Relaxed surfaces of CaC2Zr2O (P4/nmm)

Miller indices refer to the conventional cell with roughly a = 3.3 Å, c = 14.4 Å. A slab's termination, or an adsorbate's site, needn't be the most stable one. Unless it was free, the lattice is the bulk crystal's, which may come from another functional.

A (001) slab (4 C, 2 Ca, 2 O and 4 Zr atoms), relaxed in r2SCAN:
12
Lattice="3.3337 0 0 0 3.3337 0 0 0 27.0185" pbc="T T F"
Ca 2.5 2.5 7.533
O 0.833 0.833 7.65
Zr 0.833 0.833 9.98
C 2.5 2.5 9.989
C 0.833 0.833 12.321
Zr 2.5 2.5 12.336
Zr 0.833 0.833 14.682
C 2.5 2.5 14.698
C 0.833 0.833 17.03
Zr 2.5 2.5 17.038
O 2.5 2.5 19.368
Ca 0.833 0.833 19.485
